Relaxed structures from a DFT study of the gas-phase ligand exchange GaF3 + BCl3 → GaClF2 + BCl2F

They can include metastable forms and fragments. Learned potentials proposed many of the starting structures.

The products' complex (1 B, 3 Cl, 3 F and 1 Ga atoms, singlet), relaxed in ωB97X-D3(BJ):
8
pbc="F F F"
Ga 1.22 -0.787 -0.739
F 1.639 -2.418 -0.28
F -0.016 -0.62 -1.964
F -2.596 0.856 1.498
Cl -0.929 2.024 -0.214
B -1.454 0.796 0.863
Cl 2.584 0.783 -0.372
Cl -0.448 -0.634 1.209

The products' complex (1 B, 3 Cl, 3 F and 1 Ga atoms, singlet), relaxed in ωB97X-D3(BJ):
8
pbc="F F F"
Ga 0.062 -0.165 -1.491
F -1.428 0.106 -0.594
F 0.934 0.067 0.523
F 0.762 1.246 -2.219
Cl 0.621 -2.118 -2.023
B 0.002 0.227 1.514
Cl -0.587 -1.197 2.283
Cl -0.366 1.834 2.008
